Relaxed structures: CaHOAt

In CaHOAt, one At atom in 8 was replaced by Se, Te or I. All runs used one cell of 32 atoms, in which the atoms and the lattice relaxed.

CaHOAt (C2/m), relaxed in PBEsol (VASP):
{"group": "C2/m", "cell": {"a": 12.218, "b": 4.146, "c": 7.201, "beta": 109.45}, "sites": [["At", "4i", 0.0967, 0, 0.8065], ["Ca", "4i", 0.212, 0, 0.291], ["H", "4i", 0.0815, 0.5, 0.3643], ["O", "4i", 0.1655, 0.5, 0.387]]}

CaHOAt (C2/m), relaxed in r2SCAN (VASP):
{"group": "C2/m", "cell": {"a": 12.428, "b": 4.203, "c": 7.259, "beta": 109.07}, "sites": [["At", "4i", 0.0973, 0, 0.8067], ["Ca", "4i", 0.2123, 0, 0.2906], ["H", "4i", 0.086, 0.5, 0.3681], ["O", "4i", 0.167, 0.5, 0.3874]]}

CaHOAt (C2/m), relaxed in MS0 (VASP):
{"group": "C2/m", "cell": {"a": 12.441, "b": 4.214, "c": 7.309, "beta": 109.25}, "sites": [["At", "4i", 0.0975, 0, 0.8089], ["Ca", "4i", 0.2129, 0, 0.2902], ["H", "4i", 0.0855, 0.5, 0.3658], ["O", "4i", 0.1667, 0.5, 0.3864]]}

Se substituting for At in CaHOAt (C2/m), 1 in 8, spin-polarized, relaxed in PBEsol (VASP):
32
Lattice="0 8.0156 0 2.4372 4.0078 -6.7897 -12.3821 0 0.0184" pbc="T T T"
At 0.73 4.008 -5.473
At -5.359 6.019 -5.523
At 0.757 8.016 -5.463
At -5.359 10.012 -5.523
Ca -8.05 8.016 -4.933
Ca -7.856 4.008 -4.797
Ca -1.841 6.007 -4.81
Ca -1.841 10.025 -4.81
H -9.822 5.902 -4.493
H -9.822 10.129 -4.493
O -8.875 5.97 -4.236
H -3.65 8.016 -4.211
O -8.875 10.061 -4.236
O -2.673 8.016 -4.103
H -3.587 4.008 -4.014
O -2.605 4.008 -4.023
O -0.96 1.96 -2.682
O -0.96 6.055 -2.682
H 0.016 1.993 -2.561
O -7.335 4.008 -2.575
H 0.016 6.022 -2.561
O -7.504 8.016 -2.613
H -6.547 8.016 -2.389
H -6.386 4.008 -2.319
Ca -8.414 2.07 -1.984
Ca -8.414 5.945 -1.984
Ca -1.569 4.008 -1.909
Ca -1.86 8.016 -1.949
At -4.457 2.022 -1.315
At -4.457 5.993 -1.315
Se -10.719 4.008 -1.175
At -10.837 8.016 -1.187

Te substituting for At in CaHOAt (C2/m), 1 in 8, spin-polarized, relaxed in PBEsol (VASP):
32
Lattice="0 8.0362 0 2.4433 4.0181 -6.838 -12.4403 0 0.0089" pbc="T T T"
At 0.746 4.018 -5.548
At -5.409 6.022 -5.544
At 0.732 8.036 -5.503
At -5.409 10.051 -5.544
Ca -7.978 4.018 -4.853
Ca -8.039 8.036 -4.902
Ca -1.85 6.027 -4.846
Ca -1.85 10.046 -4.846
H -9.862 5.978 -4.394
H -9.862 10.094 -4.394
H -3.676 8.036 -4.293
H -3.634 4.018 -4.196
O -8.896 6.013 -4.215
O -2.703 8.036 -4.15
O -8.896 10.06 -4.215
O -2.656 4.018 -4.112
O -1.053 1.981 -2.69
O -7.304 4.018 -2.658
O -1.053 6.055 -2.69
O -7.41 8.036 -2.633
H -0.082 2.052 -2.539
H -6.338 4.018 -2.479
H -0.082 5.985 -2.539
H -6.447 8.036 -2.437
Ca -8.281 2.054 -1.993
Ca -8.281 5.982 -1.993
Ca -1.92 8.036 -1.982
Ca -1.774 4.018 -1.947
At -4.517 2.019 -1.304
Te -10.818 4.018 -1.257
At -4.517 6.017 -1.304
At -10.83 8.036 -1.266

I substituting for At in CaHOAt (C2/m), 1 in 8, relaxed in PBEsol (VASP):
32
Lattice="0 8.2842 0 2.386 4.1421 -6.778 -12.1771 0 -0.0015" pbc="T T T"
At 0.748 4.142 -5.458
At -5.344 6.21 -5.47
At 0.752 8.284 -5.472
At -5.344 10.359 -5.47
Ca -7.913 4.142 -4.812
Ca -1.811 6.212 -4.803
Ca -7.915 8.284 -4.831
Ca -1.811 10.356 -4.803
H -3.576 4.142 -4.299
H -9.684 6.213 -4.32
H -3.574 8.284 -4.304
H -9.684 10.356 -4.32
O -8.713 6.213 -4.165
O -8.713 10.355 -4.165
O -2.604 4.142 -4.146
O -2.603 8.284 -4.15
O -1.07 2.073 -2.619
O -7.196 4.142 -2.625
O -1.07 6.211 -2.619
O -7.202 8.284 -2.633
H -0.099 2.072 -2.464
H -6.225 4.142 -2.471
H -0.099 6.212 -2.464
H -6.231 8.284 -2.479
Ca -8.002 2.075 -1.976
Ca -1.86 4.142 -1.966
Ca -8.002 6.209 -1.976
Ca -1.875 8.284 -1.967
At -4.445 2.07 -1.312
I -10.499 4.142 -1.285
At -4.445 6.214 -1.312
At -10.55 8.284 -1.312

I substituting for At in CaHOAt (C2/m), 1 in 8, relaxed in r2SCAN (VASP):
32
Lattice="0 8.3904 0 2.4039 4.1952 -6.8366 -12.377 0 -0.0396" pbc="T T T"
At 0.736 4.195 -5.501
At -5.455 6.288 -5.539
At 0.749 8.39 -5.525
At -5.455 10.493 -5.539
Ca -8.05 4.195 -4.886
Ca -1.852 6.292 -4.861
Ca -8.055 8.39 -4.904
Ca -1.852 10.489 -4.861
H -9.813 6.291 -4.376
H -9.813 10.49 -4.376
H -3.61 4.195 -4.335
H -3.602 8.39 -4.337
O -2.65 4.195 -4.196
O -8.854 6.291 -4.231
O -2.642 8.39 -4.195
O -8.854 10.49 -4.231
O -1.111 2.1 -2.653
O -7.337 4.195 -2.673
O -1.111 6.29 -2.653
O -7.345 8.39 -2.679
H -0.151 2.098 -2.51
H -6.377 4.195 -2.529
H -0.151 6.292 -2.51
H -6.385 8.39 -2.536
Ca -8.148 2.102 -2.016
Ca -1.905 4.195 -1.991
Ca -8.148 6.288 -2.016
Ca -1.914 8.39 -1.987
At -10.725 8.39 -1.358
At -4.514 2.094 -1.341
I -10.664 4.195 -1.334
At -4.514 6.296 -1.341

I substituting for At in CaHOAt (C2/m), 1 in 8, relaxed in MS0 (VASP):
32
Lattice="0 8.4138 0 2.4215 4.2069 -6.8834 -12.4127 0 -0.0207" pbc="T T T"
At 0.751 4.207 -5.552
At -5.451 6.308 -5.588
At 0.76 8.414 -5.563
At -5.451 10.52 -5.588
Ca -8.046 4.207 -4.919
Ca -1.839 6.309 -4.879
Ca -8.05 8.414 -4.937
Ca -1.839 10.519 -4.879
H -3.61 4.207 -4.36
H -9.824 6.309 -4.42
H -3.604 8.414 -4.364
H -9.824 10.519 -4.42
O -8.865 6.309 -4.267
O -8.865 10.518 -4.267
O -2.651 4.207 -4.215
O -2.646 8.414 -4.216
O -7.351 4.207 -2.68
O -7.363 8.414 -2.687
O -1.116 2.107 -2.647
O -1.116 6.306 -2.647
H -0.158 2.102 -2.499
H -6.393 4.207 -2.529
H -0.158 6.312 -2.499
H -6.404 8.414 -2.535
Ca -8.184 2.108 -2.027
Ca -1.93 4.207 -1.985
Ca -8.184 6.306 -2.027
Ca -1.934 8.414 -1.983
At -4.532 2.102 -1.317
I -10.693 4.207 -1.31
At -4.532 6.311 -1.317
At -10.759 8.414 -1.342
